Relaxed point defects in Hf2N2S (P-3m1)

Each is one defect in a periodic cell, named by the atoms that it adds and removes. Nearby atoms may have rearranged, and its site needn't be the most stable one. Unless it was free, the lattice is the bulk crystal's, which may come from another functional.

One N vacancy (Hf24N23S12, charge -3), loosely relaxed in r2SCAN:
59
Lattice="7.1577 0 -6.4179 -3.5789 6.1988 -6.4179 3.5789 6.1988 6.4179" pbc="T T T"
S 3.569 6.198 -12.813
N 1.711 5.155 -8.761
N 5.42 5.147 -8.75
Hf 3.572 4.228 -8.364
Hf 5.305 7.228 -8.373
Hf 1.858 7.272 -8.383
S 3.565 6.258 -6.49
S 1.838 9.27 -6.481
S 5.32 9.26 -6.478
S 1.782 3.121 -6.413
S 5.378 3.116 -6.373
S -0.017 6.203 -6.403
Hf 3.597 2.083 -4.47
Hf 5.398 5.104 -4.467
Hf -1.828 5.209 -4.468
Hf 1.775 5.17 -4.5
Hf 3.587 8.249 -4.503
Hf 0.009 8.265 -4.487
Hf 7.155 8.252 -4.493
Hf 5.367 11.368 -4.47
Hf 7.103 2.044 -4.406
N 5.311 0.991 -4.13
N -0.017 4.149 -4.073
N 7.238 4.142 -4.067
N 3.544 4.177 -4.087
N 1.811 7.224 -4.081
N 5.377 7.206 -4.085
N -1.762 7.286 -4.076
N 3.559 10.322 -4.087
N 7.159 10.292 -4.093
N 3.6 8.246 -2.352
N 3.543 2.017 -2.34
N -0.014 2.093 -2.336
N 1.823 5.17 -2.338
N 5.381 5.217 -2.333
N 8.941 5.194 -2.335
N 0.004 8.232 -2.344
N 7.171 8.305 -2.333
N 1.765 11.363 -2.345
Hf 7.133 4.095 -1.952
Hf 1.775 1.03 -1.914
Hf 3.643 4.09 -1.944
Hf 0.035 4.152 -1.905
Hf 1.799 7.231 -1.918
Hf 8.948 7.249 -1.905
Hf 5.4 7.25 -1.916
Hf -0.022 10.31 -1.917
Hf 3.548 10.323 -1.926
S 1.806 3.097 -0.01
S 0.012 6.187 0.019
S 3.596 6.204 0.011
S 7.145 6.207 0
S 1.774 9.292 -0.019
Hf 1.812 5.177 1.937
Hf 5.361 5.174 1.918
Hf 3.576 8.281 1.928
N 3.589 4.123 2.337
N 5.36 7.24 2.349
N 1.789 7.261 2.353

One N vacancy (Hf24N23S12, charge -1), loosely relaxed in r2SCAN:
59
Lattice="7.1577 0 -6.4179 -3.5789 6.1988 -6.4179 3.5789 6.1988 6.4179" pbc="T T T"
N 1.752 5.172 -8.765
N 5.354 5.154 -8.764
Hf 1.788 7.31 -8.352
Hf 3.549 4.153 -8.329
Hf 5.405 7.214 -8.307
S 3.566 6.264 -6.507
S 1.838 9.271 -6.487
S 5.321 9.264 -6.489
S 1.786 3.121 -6.417
S 5.371 3.115 -6.381
S -0.03 6.215 -6.389
Hf 3.639 2.089 -4.466
Hf 7.1 2.111 -4.529
Hf 5.399 5.115 -4.466
Hf -1.821 5.18 -4.494
Hf 1.767 5.17 -4.501
Hf -0.03 8.25 -4.502
Hf 3.571 8.251 -4.514
Hf 7.154 8.257 -4.504
Hf 5.348 11.351 -4.505
N 5.439 0.965 -4.056
N -0.024 4.149 -4.07
N 7.252 4.149 -4.067
N 3.549 4.183 -4.09
N 1.78 7.233 -4.078
N 5.366 7.227 -4.083
N 3.561 10.31 -4.083
N 7.137 10.326 -4.078
N -1.878 7.261 -4.005
N -0.001 8.239 -2.352
N 3.572 8.263 -2.352
N 1.789 11.36 -2.354
N 3.543 2.025 -2.337
N -0.014 2.097 -2.343
N 1.811 5.157 -2.34
N 5.405 5.232 -2.329
N 8.954 5.177 -2.337
N 7.163 8.283 -2.342
Hf 7.118 4.083 -1.953
Hf 1.763 1.028 -1.921
Hf 0.012 4.147 -1.912
Hf 3.651 4.105 -1.943
Hf 1.798 7.216 -1.91
Hf 8.954 7.228 -1.911
Hf 5.377 7.257 -1.907
Hf -0.002 10.326 -1.913
Hf 3.566 10.331 -1.914
S 1.804 3.091 0.002
S 0.004 6.182 0.007
S 3.598 6.198 0.007
S 7.178 6.218 0.026
S 1.77 9.299 -0.007
Hf 1.838 5.178 1.939
Hf 5.37 5.178 1.911
Hf 3.582 8.271 1.921
N 3.616 4.087 2.342
N 1.783 7.259 2.347
N 5.387 7.254 2.34
S 3.576 6.195 6.404

One N vacancy (Hf24N23S12, charge -2, atomic moments summing to 0.7 μB), loosely relaxed in r2SCAN:
59
Lattice="7.1577 0 -6.4179 -3.5789 6.1988 -6.4179 3.5789 6.1988 6.4179" pbc="T T T"
N 5.393 5.149 -8.759
N 1.725 5.158 -8.767
Hf 1.841 7.287 -8.365
Hf 3.561 4.198 -8.344
Hf 5.331 7.224 -8.335
S 3.564 6.252 -6.478
S 1.842 9.269 -6.488
S 5.318 9.265 -6.473
S 1.787 3.121 -6.417
S 5.379 3.116 -6.374
S -0.026 6.208 -6.391
S 7.159 6.189 -6.408
Hf 3.633 2.081 -4.462
Hf 7.1 2.095 -4.473
Hf 5.395 5.112 -4.465
Hf -1.815 5.186 -4.485
Hf 1.778 5.171 -4.502
Hf 3.576 8.243 -4.508
Hf -0.023 8.255 -4.49
Hf 7.154 8.262 -4.499
Hf 5.343 11.35 -4.497
N 5.389 0.966 -4.094
N -0.013 4.149 -4.072
N 3.549 4.175 -4.087
N 7.25 4.155 -4.069
N 1.787 7.232 -4.076
N 5.377 7.22 -4.081
N 3.549 10.31 -4.084
N 7.147 10.328 -4.083
N -1.836 7.269 -4.04
N 3.584 8.249 -2.352
N 1.772 11.356 -2.352
N 3.552 2.01 -2.336
N -0.01 2.096 -2.342
N 1.823 5.162 -2.339
N 5.392 5.227 -2.331
N 8.949 5.191 -2.337
N -0.01 8.228 -2.346
N 7.169 8.305 -2.339
Hf 7.125 4.096 -1.953
Hf 1.77 1.026 -1.92
Hf 3.652 4.09 -1.944
Hf 0.028 4.15 -1.909
Hf 1.792 7.223 -1.914
Hf 8.953 7.243 -1.91
Hf 5.391 7.257 -1.911
Hf -0.02 10.315 -1.917
Hf 3.554 10.324 -1.919
S 1.804 3.093 -0.006
S 3.597 6.201 0.009
S 7.164 6.215 0.01
S 10.731 6.196 -0.005
S 1.77 9.296 -0.012
Hf 1.829 5.185 1.937
Hf 5.361 5.176 1.913
Hf 3.585 8.275 1.923
N 3.599 4.102 2.337
N 5.381 7.246 2.343
N 1.786 7.268 2.348

One Hf vacancy (Hf23N24S12, charge -3, atomic moments summing to 0.7 μB), loosely relaxed in r2SCAN:
59
Lattice="7.1577 0 -6.4179 -3.5789 6.1988 -6.4179 3.5789 6.1988 6.4179" pbc="T T T"
N 1.824 5.106 -8.756
N 5.357 5.136 -8.754
N 3.582 8.269 -8.655
Hf 1.749 7.194 -8.418
Hf 5.428 7.22 -8.416
Hf 3.605 4.086 -8.312
S 5.295 3.123 -6.469
S 0.016 6.186 -6.444
S 3.561 6.209 -6.428
S 5.363 9.276 -6.431
Hf 3.602 2.051 -4.504
Hf 5.362 5.143 -4.513
Hf -1.789 5.192 -4.504
Hf 1.775 5.178 -4.505
Hf 7.156 8.245 -4.503
Hf -0.01 8.285 -4.511
Hf 3.581 8.266 -4.538
Hf 5.394 11.371 -4.511
N -0.002 4.123 -4.062
N 3.531 4.134 -4.073
N 1.793 7.246 -4.082
N 5.355 7.22 -4.083
N 3.595 10.323 -4.083
N 7.178 10.287 -4.072
N 5.231 0.936 -4.036
N 7.145 4.309 -4.032
N -1.624 7.158 -4.032
N 1.751 5.201 -2.357
N 7.143 8.216 -2.356
N 3.58 8.268 -2.368
N 1.839 11.383 -2.356
N -0.001 2.069 -2.338
N 3.556 2.09 -2.335
N 5.293 5.167 -2.336
N 8.982 5.179 -2.332
N 0.044 8.33 -2.336
Hf 7.144 4.192 -1.995
Hf 1.785 1.049 -1.871
Hf -0.012 4.125 -1.872
Hf 3.523 4.133 -1.893
Hf 5.348 7.214 -1.918
Hf 8.96 7.232 -1.872
Hf 1.786 7.256 -1.918
Hf 3.603 10.326 -1.917
Hf 0.029 10.38 -1.893
S 5.389 3.11 -0.006
S 1.848 3.152 -0.049
S 0.009 6.217 -0.025
S 3.58 6.232 -0.006
S 7.135 6.201 -0.026
S 1.817 9.284 -0.01
S 5.337 9.283 -0.008
S 0.019 12.324 -0.045
Hf 1.77 5.156 1.916
Hf 5.39 5.176 1.915
Hf 3.58 8.267 1.919
N 3.608 4.173 2.349
N 1.797 7.238 2.355
N 5.36 7.24 2.356

One interstitial N atom (Hf24N25S12, charge +1), loosely relaxed in r2SCAN:
61
Lattice="7.1577 0 -6.4179 -3.5789 6.1988 -6.4179 3.5789 6.1988 6.4179" pbc="T T T"
N 1.703 5.092 -8.754
N 5.408 5.069 -8.771
N 3.491 7.523 -8.572
N 4.111 8.651 -8.58
Hf 3.564 4.145 -8.325
Hf 5.551 7.099 -8.293
Hf 1.51 7.081 -8.219
S 1.813 9.248 -6.511
S 7.128 0.006 -6.399
S 5.386 3.075 -6.389
S -0.077 6.149 -6.411
S 3.59 6.132 -6.366
S 5.387 9.319 -6.368
Hf 7.184 2.031 -4.638
Hf 3.566 2.062 -4.482
Hf -1.788 5.134 -4.499
Hf 1.807 5.137 -4.507
Hf 5.363 5.151 -4.482
Hf 0.003 8.239 -4.503
Hf 3.582 8.247 -4.532
Hf 7.149 8.286 -4.503
Hf 5.342 11.36 -4.482
N 0.023 4.11 -4.085
N -1.769 7.198 -4.076
N 1.801 7.201 -4.1
N 5.38 7.236 -4.079
N 3.525 10.317 -4.092
N 7.129 10.362 -4.054
N 5.392 1.063 -3.992
N 3.6 4.107 -4.045
N 7.137 4.064 -4.004
N -0.016 2.056 -2.367
N 0.083 8.239 -2.358
N 3.572 8.251 -2.365
N 1.731 11.335 -2.351
N 3.468 2.057 -2.338
N 1.804 5.142 -2.349
N 5.331 5.236 -2.333
N 8.96 5.235 -2.338
N 7.151 8.299 -2.342
Hf 1.713 0.999 -1.918
Hf 0.03 4.09 -1.918
Hf 3.576 4.125 -1.897
Hf 1.827 7.197 -1.916
Hf 5.354 7.285 -1.908
Hf 8.944 7.282 -1.914
Hf -0.032 10.296 -1.919
Hf 3.505 10.281 -1.916
Hf 7.15 4.401 -1.798
S 1.767 3.076 0.017
S 0.016 6.156 0.007
S 3.566 6.171 0.011
S 7.161 6.253 0.035
S 1.768 9.285 0.006
S 5.366 9.283 0.013
Hf 5.321 5.148 1.91
Hf 1.768 5.158 1.924
Hf 3.569 8.25 1.881
N 3.533 4.102 2.345
N 1.765 7.235 2.335
N 5.346 7.197 2.339

One interstitial N atom (Hf24N25S12, charge +3), loosely relaxed in r2SCAN:
61
Lattice="7.1577 0 -6.4179 -3.5789 6.1988 -6.4179 3.5789 6.1988 6.4179" pbc="T T T"
N 3.023 5.252 -9.546
N 1.888 5.071 -8.809
N 5.442 5.069 -8.756
N 3.602 8.263 -8.772
Hf 5.388 7.186 -8.346
Hf 1.803 7.305 -8.322
Hf 3.841 3.998 -7.881
S 0.062 6.178 -6.485
S 5.483 3.043 -6.36
S 1.802 3.138 -6.43
S -3.567 6.194 -6.421
S 3.603 6.226 -6.424
S 7.153 6.219 -6.405
S 5.377 9.321 -6.417
Hf 5.151 11.491 -4.921
Hf 7.179 2.036 -4.489
Hf 3.563 2.11 -4.468
Hf -1.684 5.17 -4.507
Hf 1.834 5.199 -4.499
Hf 5.398 5.198 -4.488
Hf 0.016 8.278 -4.52
Hf 3.57 8.31 -4.524
Hf 7.132 8.262 -4.516
N 5.314 1.023 -4.08
N 0.072 4.137 -4.076
N 7.155 4.111 -4.079
N 3.617 4.168 -4.072
N -1.749 7.19 -4.073
N 1.807 7.264 -4.079
N 5.368 7.285 -4.064
N 3.595 10.42 -4.104
N 7.017 10.47 -4.011
N 0.011 2.052 -2.355
N 8.942 5.171 -2.361
N 3.555 8.321 -2.354
N 7.189 8.366 -2.354
N 1.783 11.364 -2.361
N 3.599 2.106 -2.335
N 1.831 5.202 -2.345
N 5.394 5.228 -2.348
N -0.01 8.267 -2.347
Hf 8.978 7.222 -1.959
Hf 1.804 1.038 -1.905
Hf 0.091 4.115 -1.906
Hf 7.162 4.141 -1.943
Hf 3.611 4.177 -1.895
Hf 1.777 7.247 -1.906
Hf 5.357 7.29 -1.923
Hf -0.011 10.331 -1.931
Hf 3.549 10.327 -1.937
S 7.1 6.292 -0.069
S 1.81 3.083 0.001
S 5.406 3.122 -0.016
S 3.591 6.249 -0.001
S 1.74 9.353 0.075
Hf 1.776 5.162 1.884
Hf 5.318 5.198 1.904
Hf 3.58 8.269 1.908
N 3.568 4.136 2.333
N 1.76 7.242 2.337
N 5.378 7.255 2.349

One interstitial N atom (Hf24N25S12, charge -1), loosely relaxed in r2SCAN:
61
Lattice="7.1577 0 -6.4179 -3.5789 6.1988 -6.4179 3.5789 6.1988 6.4179" pbc="T T T"
N 3.579 8.422 -8.891
N 1.817 5.183 -8.751
N 5.307 5.211 -8.74
Hf 3.565 4.08 -8.357
Hf 1.887 7.278 -8.292
Hf 5.285 7.311 -8.307
N 3.577 7.126 -6.794
S 7.103 6.227 -6.456
S 5.436 9.431 -6.468
S 5.397 3.014 -6.448
S 0.03 6.187 -6.415
S 3.55 5.568 -6.199
Hf 3.563 8.259 -4.71
Hf 7.169 2.113 -4.563
Hf 7.143 8.26 -4.561
Hf 3.596 2.024 -4.482
Hf 1.745 5.124 -4.466
Hf -1.815 5.193 -4.508
Hf 5.363 5.153 -4.486
Hf -0.007 8.265 -4.528
Hf 5.386 11.381 -4.518
N 5.331 7.236 -4.161
N 5.411 1.035 -4.076
N -0.067 4.127 -4.054
N 7.186 4.211 -4.124
N 1.792 7.217 -4.14
N -1.806 7.252 -4.089
N 3.606 10.324 -4.116
N 7.158 10.318 -4.102
N 3.557 4.051 -4.028
N 0.011 2.074 -2.36
N 5.339 5.188 -2.36
N 8.98 5.207 -2.389
N 7.129 8.228 -2.399
N 0 8.281 -2.381
N 3.557 8.266 -2.409
N 1.818 11.358 -2.373
N 3.599 2.033 -2.322
N 1.763 5.164 -2.336
Hf 7.173 4.21 -1.958
Hf 5.316 7.249 -1.959
Hf 1.785 7.253 -1.957
Hf 1.804 1.022 -1.917
Hf -0.047 4.148 -1.9
Hf 3.563 4.111 -1.902
Hf 8.952 7.245 -1.934
Hf 0.019 10.343 -1.938
Hf 3.596 10.314 -1.947
S 0.04 0.007 -0.029
S 1.788 3.113 -0.019
S 5.315 3.227 -0.026
S 3.546 6.22 -0.02
S 7.169 6.216 -0.019
S 5.306 9.201 -0.021
S 1.79 9.302 -0.033
Hf 1.812 5.2 1.867
Hf 5.384 5.162 1.882
Hf 3.577 8.268 1.894
N 3.587 4.143 2.319
N 5.368 7.222 2.346
N 1.787 7.26 2.313

One interstitial N atom (Hf24N25S12, charge +2, atomic moments summing to 0.8 μB), loosely relaxed in r2SCAN:
61
Lattice="7.1577 0 -6.4179 -3.5789 6.1988 -6.4179 3.5789 6.1988 6.4179" pbc="T T T"
N 3.083 5.322 -9.595
N 1.898 5.105 -8.815
N 5.472 5.088 -8.756
N 3.592 8.266 -8.774
Hf 5.382 7.187 -8.35
Hf 1.786 7.313 -8.336
Hf 3.756 4.042 -7.997
S 0.062 6.179 -6.486
S 1.804 3.125 -6.423
S 5.439 3.079 -6.384
S 3.602 6.22 -6.428
S 7.16 6.223 -6.398
S 5.369 9.32 -6.419
Hf 5.218 11.47 -4.817
Hf 7.164 2.042 -4.491
Hf 3.544 2.115 -4.49
Hf -1.694 5.165 -4.502
Hf 1.829 5.199 -4.502
Hf 5.395 5.191 -4.495
Hf 0.011 8.285 -4.516
Hf 3.578 8.297 -4.524
Hf 7.144 8.26 -4.498
N 5.29 1.078 -4.085
N 0.071 4.134 -4.08
N 7.159 4.115 -4.076
N 3.609 4.172 -4.069
N -1.749 7.198 -4.079
N 1.802 7.265 -4.077
N 5.372 7.272 -4.059
N 3.592 10.389 -4.105
N 7.057 10.421 -4.046
N 0.007 2.053 -2.353
N 8.951 5.169 -2.355
N 3.565 8.316 -2.352
N 1.795 11.357 -2.356
N 3.573 2.113 -2.337
N 1.825 5.207 -2.344
N 5.392 5.209 -2.346
N -0.007 8.266 -2.345
N 7.175 8.324 -2.334
Hf 1.8 1.039 -1.907
Hf 0.084 4.114 -1.899
Hf 7.167 4.14 -1.93
Hf 3.601 4.176 -1.896
Hf 8.968 7.223 -1.933
Hf 1.784 7.252 -1.903
Hf 5.361 7.265 -1.91
Hf -0.003 10.326 -1.921
Hf 3.574 10.335 -1.949
S 0.004 0.005 -0.003
S 1.807 3.088 0.007
S 5.394 3.116 -0.017
S 3.589 6.239 0.002
S 7.123 6.259 -0.046
S 1.749 9.344 0.068
Hf 1.779 5.163 1.894
Hf 5.336 5.191 1.901
Hf 3.575 8.267 1.91
N 3.576 4.142 2.339
N 1.767 7.238 2.349
N 5.364 7.24 2.352

One interstitial N atom (Hf24N25S12, charge -2, atomic moments summing to 0.8 μB), loosely relaxed in r2SCAN:
61
Lattice="7.1577 0 -6.4179 -3.5789 6.1988 -6.4179 3.5789 6.1988 6.4179" pbc="T T T"
N 3.582 6.199 -9.629
N 1.644 5.063 -8.703
N 5.459 5.138 -8.747
N 3.548 8.447 -8.7
Hf 3.562 4.227 -8.418
Hf 1.86 7.174 -8.355
Hf 5.261 7.227 -8.409
S 5.371 3.099 -6.42
S -3.563 6.198 -6.418
S 0.003 6.199 -6.42
S 3.568 6.199 -6.422
S 5.371 9.298 -6.42
Hf 3.544 2.084 -4.515
Hf 5.376 5.137 -4.515
Hf -1.855 5.223 -4.484
Hf 1.774 5.166 -4.52
Hf 7.161 8.171 -4.533
Hf 0.083 8.312 -4.527
Hf 3.596 8.272 -4.519
Hf 7.18 1.972 -4.422
Hf 5.481 11.369 -4.431
N 5.283 1.06 -4.093
N -0.009 4.135 -4.08
N 3.569 4.137 -4.076
N 7.171 4.151 -4.074
N 1.82 7.221 -4.078
N 5.351 7.198 -4.082
N -1.638 7.334 -4.137
N 7.194 10.149 -4.14
N 3.568 10.32 -4.073
N 1.801 5.165 -2.36
N 5.345 5.175 -2.352
N 3.576 8.237 -2.356
N 0.015 2.062 -2.346
N 3.593 2.063 -2.342
N 8.97 5.199 -2.34
N 7.149 8.246 -2.348
N 0.016 8.276 -2.349
N 1.764 11.375 -2.344
Hf 1.81 1.032 -1.901
Hf 0.04 4.114 -1.907
Hf 3.583 4.119 -1.911
Hf 7.16 4.226 -1.889
Hf 1.775 7.226 -1.917
Hf 5.368 7.237 -1.916
Hf 8.945 7.261 -1.907
Hf -0.012 10.324 -1.903
Hf 3.502 10.283 -1.895
S 1.799 3.118 -0.028
S 5.368 3.122 0.015
S 0.001 6.185 -0.007
S 3.582 6.199 -0.002
S 7.162 6.212 0.003
S 1.795 9.275 -0.019
S 5.364 9.279 0.024
Hf 1.795 5.16 1.912
Hf 5.388 5.171 1.913
Hf 3.58 8.278 1.908
N 1.818 7.221 2.347
N 3.587 4.16 2.352
N 5.362 7.233 2.356

One interstitial S atom (Hf24N24S13, charge -2), loosely relaxed in r2SCAN:
61
Lattice="7.1577 0 -6.4179 -3.5789 6.1988 -6.4179 3.5789 6.1988 6.4179" pbc="T T T"
S 3.579 6.195 -9.654
N 1.618 5.039 -8.706
N 5.569 5.081 -8.716
N 3.557 8.479 -8.716
Hf 3.592 4.11 -8.384
Hf 1.764 7.228 -8.387
Hf 5.374 7.251 -8.381
S 5.371 3.101 -6.44
S 0.002 6.199 -6.438
S 3.583 6.201 -6.428
S 5.371 9.299 -6.439
Hf 3.483 2.113 -4.541
Hf 7.149 2.09 -4.491
Hf -1.755 5.17 -4.491
Hf 1.803 5.181 -4.545
Hf 5.358 5.166 -4.548
Hf 7.171 8.156 -4.539
Hf 0.09 8.325 -4.548
Hf 3.592 8.254 -4.546
Hf 5.367 11.342 -4.501
N 5.174 1.121 -4.161
N -1.614 7.36 -4.167
N 7.188 10.116 -4.16
N 0.063 4.104 -4.106
N 3.577 4.16 -4.097
N 7.158 4.195 -4.107
N 1.82 7.228 -4.097
N 5.349 7.212 -4.096
N 3.535 10.297 -4.101
N 0.007 2.039 -2.361
N 3.523 2.093 -2.351
N 1.827 5.193 -2.378
N 5.332 5.183 -2.378
N 8.972 5.184 -2.362
N 3.582 8.225 -2.376
N 7.165 8.203 -2.351
N 0.047 8.299 -2.356
N 1.765 11.37 -2.361
Hf 1.78 1.019 -1.912
Hf 0.102 4.087 -1.917
Hf 3.579 4.14 -1.932
Hf 7.15 4.242 -1.918
Hf 1.795 7.231 -1.933
Hf 5.363 7.225 -1.933
Hf 8.965 7.23 -1.91
Hf -0.006 10.343 -1.912
Hf 3.494 10.269 -1.912
S 1.79 3.123 -0.014
S 5.352 3.11 -0.029
S 0.023 6.212 -0.025
S 3.582 6.199 -0.019
S 7.142 6.185 -0.013
S 1.813 9.286 -0.011
S 5.373 9.275 -0.024
Hf 1.802 5.172 1.892
Hf 5.368 5.167 1.892
Hf 3.585 8.257 1.892
N 3.582 4.17 2.336
N 1.831 7.214 2.339
N 5.337 7.204 2.339
S 3.58 6.196 6.385

One interstitial S atom (Hf24N24S13, charge -1, atomic moments summing to 0.9 μB), loosely relaxed in r2SCAN:
61
Lattice="7.1577 0 -6.4179 -3.5789 6.1988 -6.4179 3.5789 6.1988 6.4179" pbc="T T T"
S 3.582 6.198 -9.646
N 1.716 5.116 -8.766
N 5.57 5.06 -8.719
N 3.557 8.491 -8.717
Hf 3.64 4.078 -8.378
Hf 1.766 7.297 -8.375
Hf 5.376 7.246 -8.306
S 5.372 3.099 -6.438
S 0.003 6.199 -6.438
S 3.583 6.215 -6.431
S 5.371 9.298 -6.438
Hf 5.367 11.35 -4.569
Hf 3.479 2.122 -4.545
Hf 7.102 2.12 -4.497
Hf -1.761 5.101 -4.5
Hf 1.798 5.188 -4.539
Hf 5.348 5.18 -4.543
Hf 7.17 8.146 -4.542
Hf 0.037 8.293 -4.528
Hf 3.582 8.265 -4.545
N 5.172 1.139 -4.156
N 7.185 10.105 -4.159
N 0.07 4.088 -4.108
N 3.568 4.17 -4.097
N 7.148 4.206 -4.105
N 1.796 7.244 -4.092
N 5.337 7.223 -4.093
N -1.711 7.281 -4.109
N 3.573 10.321 -4.106
N 0.017 2.029 -2.362
N 3.515 2.111 -2.351
N 1.821 5.2 -2.372
N 5.332 5.194 -2.375
N 8.984 5.174 -2.366
N 7.173 8.19 -2.353
N 0.011 8.275 -2.353
N 3.573 8.257 -2.38
N 1.789 11.352 -2.367
Hf 1.787 1.01 -1.92
Hf 0.105 4.077 -1.913
Hf 3.578 4.157 -1.929
Hf 7.152 4.251 -1.917
Hf 1.791 7.24 -1.929
Hf 5.356 7.236 -1.934
Hf 8.974 7.217 -1.915
Hf 0.003 10.331 -1.914
Hf 3.547 10.303 -1.93
S 5.383 9.303 -0.056
S 1.781 3.094 0.015
S 5.338 3.109 -0.013
S 0.017 6.207 -0.025
S 3.582 6.199 -0.021
S 7.147 6.19 -0.016
S 1.826 9.289 -0.027
S 0.002 12.381 -0.026
Hf 1.808 5.161 1.893
Hf 5.373 5.157 1.887
Hf 3.586 8.241 1.888
N 3.59 4.14 2.339
N 1.832 7.203 2.335
N 5.343 7.197 2.331

One interstitial Hf atom (Hf25N24S12, charge +4), loosely relaxed in r2SCAN:
61
Lattice="7.1577 0 -6.4179 -3.5789 6.1988 -6.4179 3.5789 6.1988 6.4179" pbc="T T T"
Hf 3.594 6.205 -9.679
N 1.894 5.237 -8.711
N 5.264 5.225 -8.714
N 3.593 8.143 -8.71
Hf 3.553 3.935 -8.036
Hf 1.633 7.35 -8.035
Hf 5.559 7.311 -8.022
S 5.368 3.106 -6.421
S 0.008 6.198 -6.42
S 5.369 9.297 -6.416
S 3.582 6.196 -6.294
Hf 7.184 2.302 -4.832
Hf -1.593 5.026 -4.828
Hf 5.156 11.273 -4.818
Hf 3.625 2.033 -4.477
Hf 1.841 5.161 -4.479
Hf 5.348 5.207 -4.477
Hf -0.048 8.244 -4.478
Hf 3.555 8.225 -4.476
Hf 7.166 8.319 -4.474
N 5.477 0.982 -4.136
N 0.02 4.128 -4.081
N 3.602 4.099 -4.05
N 7.154 4.148 -4.081
N -1.885 7.169 -4.149
N 1.756 7.227 -4.05
N 5.389 7.262 -4.051
N 3.57 10.317 -4.079
N 7.151 10.448 -4.131
N -0.014 2.097 -2.364
N 8.927 5.138 -2.362
N 1.826 11.364 -2.364
N 3.576 2.06 -2.338
N 1.782 5.161 -2.34
N 5.377 5.158 -2.338
N 0 8.271 -2.339
N 3.586 8.274 -2.34
N 7.165 8.262 -2.335
Hf 1.75 1.033 -1.938
Hf 7.152 4.076 -1.939
Hf -0.042 4.166 -1.941
Hf 3.575 4.154 -1.902
Hf 1.816 7.224 -1.908
Hf 5.355 7.213 -1.901
Hf 8.969 7.196 -1.937
Hf 0.022 10.367 -1.941
Hf 3.635 10.352 -1.941
S 1.812 3.119 -0.022
S 5.366 3.116 0.02
S 0.026 6.194 0.02
S 3.58 6.198 0.002
S 7.133 6.203 -0.017
S 1.796 9.273 -0.021
S 5.354 9.284 0.019
Hf 1.81 5.192 1.905
Hf 5.339 5.168 1.906
Hf 3.595 8.234 1.904
N 3.572 4.122 2.343
N 1.787 7.242 2.343
N 5.383 7.231 2.342
S 3.579 6.199 6.298

One interstitial Hf atom (Hf25N24S12, charge +3, atomic moments summing to 0.8 μB), loosely relaxed in r2SCAN:
61
Lattice="7.1577 0 -6.4179 -3.5789 6.1988 -6.4179 3.5789 6.1988 6.4179" pbc="T T T"
Hf 3.583 6.199 -9.649
N 3.57 8.189 -8.755
N 1.867 5.211 -8.724
N 5.295 5.188 -8.746
Hf 3.569 3.913 -8.082
Hf 5.533 7.311 -8.102
Hf 1.613 7.355 -8.086
S 5.37 3.101 -6.42
S 0.006 6.197 -6.421
S 5.369 9.296 -6.42
S 3.586 6.201 -6.343
Hf 7.172 2.302 -4.766
Hf -1.594 5.033 -4.765
Hf 5.198 11.279 -4.741
Hf 3.616 2.04 -4.485
Hf 1.842 5.168 -4.493
Hf 5.351 5.211 -4.489
Hf -0.044 8.247 -4.482
Hf 3.559 8.233 -4.487
Hf 7.17 8.306 -4.486
N 5.443 1.014 -4.097
N 0.055 4.121 -4.083
N 3.599 4.109 -4.063
N 7.162 4.183 -4.086
N -1.858 7.187 -4.124
N 1.767 7.23 -4.062
N 5.38 7.256 -4.058
N 3.556 10.309 -4.077
N 7.174 10.402 -4.09
N -0.014 2.088 -2.355
N 8.941 5.143 -2.36
N 1.816 11.364 -2.356
N 3.535 2.074 -2.337
N 1.788 5.171 -2.347
N 5.371 5.158 -2.344
N 7.159 8.221 -2.333
N 0.023 8.283 -2.342
N 3.585 8.271 -2.343
Hf 1.746 1.03 -1.928
Hf 7.151 4.091 -1.933
Hf -0.032 4.159 -1.935
Hf 3.567 4.159 -1.91
Hf 1.816 7.23 -1.911
Hf 5.35 7.206 -1.902
Hf 8.967 7.19 -1.93
Hf 3.628 10.349 -1.938
Hf 0.023 10.36 -1.932
S 1.799 3.123 -0.01
S 5.362 3.112 0.002
S 0.02 6.206 0.004
S 3.582 6.198 0
S 7.141 6.191 -0.007
S 1.801 9.281 -0.005
S 5.365 9.276 0.006
Hf 1.815 5.193 1.9
Hf 5.345 5.166 1.909
Hf 3.598 8.235 1.908
N 3.577 4.126 2.342
N 1.793 7.239 2.343
N 5.374 7.224 2.345
S 3.576 6.196 6.346

N in place of one Hf atom (Hf23N25S12, charge +1), loosely relaxed in r2SCAN:
60
Lattice="7.1577 0 -6.4179 -3.5789 6.1988 -6.4179 3.5789 6.1988 6.4179" pbc="T T T"
N 3.45 8.175 -8.867
N 5.336 5.103 -8.756
N 1.771 5.243 -8.832
Hf 5.426 7.18 -8.387
Hf 3.557 4.097 -8.319
Hf 1.674 7.153 -8.067
S 5.278 3.143 -6.459
S 5.307 9.262 -6.491
S -0.03 6.159 -6.432
S 3.565 6.207 -6.439
Hf 3.552 2.125 -4.565
Hf 5.396 11.308 -4.581
Hf 5.378 5.141 -4.529
Hf -1.813 5.154 -4.523
Hf 1.758 5.172 -4.491
Hf 7.149 8.219 -4.526
Hf -0.033 8.273 -4.51
Hf 3.569 8.252 -4.535
N -0.013 4.124 -4.077
N 3.545 4.114 -4.079
N 1.777 7.231 -4.089
N 5.351 7.217 -4.096
N 3.603 10.329 -4.109
N 7.105 10.288 -4.098
N 5.625 1.188 -3.993
N 7.156 4.273 -4.038
N -1.653 7.117 -4.029
N 6.688 1.803 -3.758
N 3.647 2.009 -2.398
N 1.784 5.168 -2.354
N 7.14 8.241 -2.359
N 3.568 8.276 -2.376
N 1.808 11.385 -2.386
N -0.003 2.062 -2.35
N 5.342 5.172 -2.327
N 8.948 5.185 -2.336
N 0.01 8.289 -2.339
Hf 7.156 4.181 -1.987
Hf 3.571 10.333 -1.957
Hf 1.778 1.048 -1.908
Hf 0 4.108 -1.875
Hf 3.56 4.12 -1.889
Hf 1.787 7.241 -1.917
Hf 5.339 7.236 -1.929
Hf 8.956 7.24 -1.892
Hf 0.01 10.361 -1.9
S 1.882 3.106 -0.078
S -0.004 12.304 -0.05
S 5.399 3.107 -0.024
S -0.003 6.194 -0.049
S 3.606 6.212 -0.016
S 1.791 9.281 -0.025
S 5.351 9.32 -0.035
S 7.212 6.247 0.076
Hf 1.779 5.15 1.881
Hf 5.37 5.19 1.887
Hf 3.556 8.269 1.896
N 3.589 4.154 2.333
N 1.786 7.23 2.337
N 5.374 7.28 2.329
